Relaxed surfaces of PtPd3B2 (Pm)

Miller indices refer to the conventional cell with roughly a = 4.6 Å, b = 3.2 Å, c = 5.2 Å, beta = 90.0°. A slab's termination, or an adsorbate's site, needn't be the most stable one. Unless it was free, the lattice is the bulk crystal's, which may come from another functional.

A (10-1) slab (6 B, 9 Pd and 3 Pt atoms), relaxed in RPBE with the first 10 atoms held:
18
Lattice="3.2093 0 0 0 7.0082 0 0 0 24.23" pbc="T T F"
Pd 1.605 4.089 6.003
Pd 0 1.781 7.038
B 1.605 0.34 7.269
B 0 3.935 7.314
Pt 0 6.065 7.576
Pd 1.605 3.695 8.765
Pd 1.605 0.809 9.446
Pd 0 5.547 10.56
B 0 0.675 10.87
B 1.605 4.109 10.881
Pt 0 2.774 11.198
Pd 1.605 0.481 12.29
Pd 1.605 4.6 12.974
Pd 0 2.299 14.174
B 0 4.445 14.437
B 1.605 0.88 14.496
Pt 0 6.58 14.692
Pd 1.605 4.319 15.757

A (10-1) slab with H added as an adsorbate (12 B, 1 H, 18 Pd and 6 Pt atoms), relaxed in RPBE with the first 20 atoms held:
37
Lattice="6.4186 0 0 0 7.0082 0 0 0 24.23" pbc="T T F"
Pd 1.605 4.089 6.003
Pd 4.814 4.089 6.003
Pd 0 1.781 7.038
Pd 3.209 1.781 7.038
B 1.605 0.34 7.269
B 4.814 0.34 7.269
B 0 3.935 7.314
B 3.209 3.935 7.314
Pt 0 6.065 7.576
Pt 3.209 6.065 7.576
Pd 1.605 3.695 8.765
Pd 4.814 3.695 8.765
Pd 1.605 0.809 9.446
Pd 4.814 0.809 9.446
Pd 0 5.547 10.56
Pd 3.209 5.547 10.56
B 0 0.675 10.87
B 3.209 0.675 10.87
B 1.605 4.109 10.881
B 4.814 4.109 10.881
Pt 0 2.777 11.2
Pt 3.209 2.77 11.173
Pd 1.608 0.471 12.278
Pd 4.81 0.471 12.278
Pd 1.653 4.555 12.999
Pd 4.766 4.555 12.999
Pd 0 2.277 14.132
Pd 3.209 2.298 14.219
B 0 4.433 14.33
B 1.613 0.863 14.488
B 4.806 0.863 14.488
B 3.209 4.415 14.582
Pt 3.209 6.548 14.621
Pt 0 6.588 14.616
Pd 1.437 4.344 15.795
Pd 4.981 4.344 15.795
H 0 4.25 16.925

A (10-1) slab with H added as an adsorbate (12 B, 1 H, 18 Pd and 6 Pt atoms), relaxed in RPBE with the first 20 atoms held:
37
Lattice="6.4186 0 0 0 7.0082 0 0 0 24.23" pbc="T T F"
Pd 1.605 4.32 5.978
Pd 4.814 4.32 5.978
Pt 0 6.581 7.045
Pt 3.209 6.581 7.045
B 1.605 0.88 7.243
B 4.814 0.88 7.243
B 0 4.444 7.295
B 3.209 4.444 7.295
Pd 0 2.3 7.569
Pd 3.209 2.3 7.569
Pd 1.605 4.6 8.758
Pd 4.814 4.6 8.758
Pd 1.605 0.484 9.446
Pd 4.814 0.484 9.446
Pt 0 2.784 10.564
Pt 3.209 2.784 10.564
B 1.605 4.109 10.849
B 4.814 4.109 10.849
B 0 0.675 10.86
B 3.209 0.675 10.86
Pd 0 5.555 11.186
Pd 3.209 5.561 11.164
Pd 1.611 0.834 12.281
Pd 4.808 0.834 12.281
Pd 1.652 3.722 12.988
Pd 4.768 3.722 12.988
Pt 0 6.084 14.098
Pt 3.21 6.045 14.188
B 0.001 3.927 14.313
B 1.614 0.342 14.449
B 4.806 0.343 14.449
B 3.211 3.946 14.55
Pd 0.001 1.761 14.655
Pd 3.21 1.79 14.677
Pd 1.439 4.068 15.765
Pd 4.982 4.062 15.766
H 0.002 4.009 16.891

A (10-1) slab with H added as an adsorbate (12 B, 1 H, 18 Pd and 6 Pt atoms), relaxed in RPBE with the first 20 atoms held:
37
Lattice="6.4186 0 0 0 7.0082 0 0 0 24.23" pbc="T T F"
Pd 1.605 4.089 6.003
Pd 4.814 4.089 6.003
Pd 0 1.781 7.038
Pd 3.209 1.781 7.038
B 1.605 0.34 7.269
B 4.814 0.34 7.269
B 0 3.935 7.314
B 3.209 3.935 7.314
Pt 0 6.065 7.576
Pt 3.209 6.065 7.576
Pd 1.605 3.695 8.765
Pd 4.814 3.695 8.765
Pd 1.605 0.809 9.446
Pd 4.814 0.809 9.446
Pd 0 5.547 10.56
Pd 3.209 5.547 10.56
B 0 0.675 10.87
B 3.209 0.675 10.87
B 1.605 4.109 10.881
B 4.814 4.109 10.881
Pt 3.21 2.774 11.169
Pt 6.418 2.768 11.178
Pd 1.617 0.486 12.304
Pd 4.799 0.504 12.308
Pd 1.606 4.589 12.966
Pd 4.829 4.627 12.96
Pd 3.21 2.326 14.17
Pd 0.033 2.352 14.215
B 3.23 4.515 14.365
B 1.611 0.912 14.509
B 4.826 0.944 14.509
B 0.01 4.479 14.452
Pt 6.409 6.619 14.623
Pt 3.23 6.653 14.917
Pd 4.797 4.339 15.733
Pd 1.681 4.452 15.765
H 2.668 5.981 16.407

A (10-1) slab with H added as an adsorbate (12 B, 1 H, 18 Pd and 6 Pt atoms), relaxed in RPBE with the first 20 atoms held:
37
Lattice="6.4186 0 0 0 7.0082 0 0 0 24.23" pbc="T T F"
Pd 1.605 4.089 6.003
Pd 4.814 4.089 6.003
Pd 0 1.781 7.038
Pd 3.209 1.781 7.038
B 1.605 0.34 7.269
B 4.814 0.34 7.269
B 0 3.935 7.314
B 3.209 3.935 7.314
Pt 0 6.065 7.576
Pt 3.209 6.065 7.576
Pd 1.605 3.695 8.765
Pd 4.814 3.695 8.765
Pd 1.605 0.809 9.446
Pd 4.814 0.809 9.446
Pd 0 5.547 10.56
Pd 3.209 5.547 10.56
B 0 0.675 10.87
B 3.209 0.675 10.87
B 1.605 4.109 10.881
B 4.814 4.109 10.881
Pt 0 2.775 11.171
Pt 3.209 2.767 11.177
Pd 1.591 0.5 12.306
Pd 4.827 0.5 12.306
Pd 1.625 4.609 12.962
Pd 4.794 4.609 12.962
Pd 0 2.336 14.159
Pd 3.209 2.369 14.232
B 0 4.526 14.329
B 1.609 0.94 14.514
B 4.81 0.94 14.514
B 3.209 4.488 14.484
Pt 3.209 6.629 14.608
Pt 0 6.671 14.908
Pd 1.527 4.432 15.748
Pd 4.892 4.432 15.748
H 0 5.876 16.434

A (10-1) slab with S added as an adsorbate (12 B, 18 Pd, 6 Pt and 1 S atoms), relaxed in RPBE with the first 20 atoms held:
37
Lattice="6.4186 0 0 0 7.0082 0 0 0 24.23" pbc="T T F"
Pd 1.605 4.32 5.978
Pd 4.814 4.32 5.978
Pt 0 6.581 7.045
Pt 3.209 6.581 7.045
B 1.605 0.88 7.243
B 4.814 0.88 7.243
B 0 4.444 7.295
B 3.209 4.444 7.295
Pd 0 2.3 7.569
Pd 3.209 2.3 7.569
Pd 1.605 4.6 8.758
Pd 4.814 4.6 8.758
Pd 1.605 0.484 9.446
Pd 4.814 0.484 9.446
Pt 0 2.784 10.564
Pt 3.209 2.784 10.564
B 1.605 4.109 10.849
B 4.814 4.109 10.849
B 0 0.675 10.86
B 3.209 0.675 10.86
Pd 3.217 5.556 11.18
Pd 6.411 5.556 11.18
Pd 1.605 0.774 12.294
Pd 4.814 0.827 12.278
Pd 1.605 3.706 12.955
Pd 4.814 3.663 12.961
Pt 0.09 6.036 14.235
Pt 3.119 6.036 14.235
B 4.814 0.214 14.345
B 3.235 3.917 14.394
B 6.392 3.917 14.394
Pd 3.325 1.77 14.684
Pd 6.303 1.77 14.684
B 1.605 0.273 15.061
Pd 1.605 3.791 15.744
Pd 4.814 4.181 15.716
S 1.605 1.399 16.536

A (10-1) slab with S added as an adsorbate (12 B, 18 Pd, 6 Pt and 1 S atoms), relaxed in RPBE with the first 20 atoms held:
37
Lattice="6.4186 0 0 0 7.0082 0 0 0 24.23" pbc="T T F"
Pd 1.605 4.089 6.003
Pd 4.814 4.089 6.003
Pd 0 1.781 7.038
Pd 3.209 1.781 7.038
B 1.605 0.34 7.269
B 4.814 0.34 7.269
B 0 3.935 7.314
B 3.209 3.935 7.314
Pt 0 6.065 7.576
Pt 3.209 6.065 7.576
Pd 1.605 3.695 8.765
Pd 4.814 3.695 8.765
Pd 1.605 0.809 9.446
Pd 4.814 0.809 9.446
Pd 0 5.547 10.56
Pd 3.209 5.547 10.56
B 0 0.675 10.87
B 3.209 0.675 10.87
B 1.605 4.109 10.881
B 4.814 4.109 10.881
Pt 3.213 2.776 11.199
Pt 6.415 2.776 11.199
Pd 1.605 0.507 12.285
Pd 4.814 0.53 12.287
Pd 1.605 4.534 12.974
Pd 4.814 4.602 12.959
Pd 0.05 2.22 14.224
Pd 3.159 2.22 14.224
B 0.002 4.368 14.392
B 3.207 4.368 14.392
B 1.605 0.719 14.459
Pt 3.27 6.492 14.605
Pt 6.358 6.492 14.605
B 4.814 0.857 15.189
Pd 4.814 4.031 15.727
Pd 1.605 4.309 15.739
S 4.814 1.882 16.713

A (10-1) slab (12 B, 18 Pd and 6 Pt atoms), relaxed in RPBE with the first 20 atoms held:
36
Lattice="6.4186 0 0 0 7.0082 0 0 0 24.23" pbc="T T F"
Pd 1.605 4.089 6.003
Pd 4.814 4.089 6.003
Pd 0 1.781 7.038
Pd 3.209 1.781 7.038
B 1.605 0.34 7.269
B 4.814 0.34 7.269
B 0 3.935 7.314
B 3.209 3.935 7.314
Pt 0 6.065 7.576
Pt 3.209 6.065 7.576
Pd 1.605 3.695 8.765
Pd 4.814 3.695 8.765
Pd 1.605 0.809 9.446
Pd 4.814 0.809 9.446
Pd 0 5.547 10.56
Pd 3.209 5.547 10.56
B 0 0.675 10.87
B 3.209 0.675 10.87
B 1.605 4.109 10.881
B 4.814 4.109 10.881
Pt 0 2.773 11.189
Pt 3.209 2.773 11.189
Pd 1.605 0.476 12.285
Pd 4.814 0.47 12.281
Pd 1.605 4.611 12.968
Pd 4.814 4.613 12.968
Pd 0.004 2.303 14.15
Pd 3.205 2.303 14.15
B 0.001 4.45 14.422
B 3.208 4.45 14.422
B 1.605 0.884 14.488
B 4.814 0.888 14.473
Pt 3.211 6.585 14.688
Pt 6.417 6.585 14.688
Pd 1.605 4.332 15.747
Pd 4.814 4.298 15.74
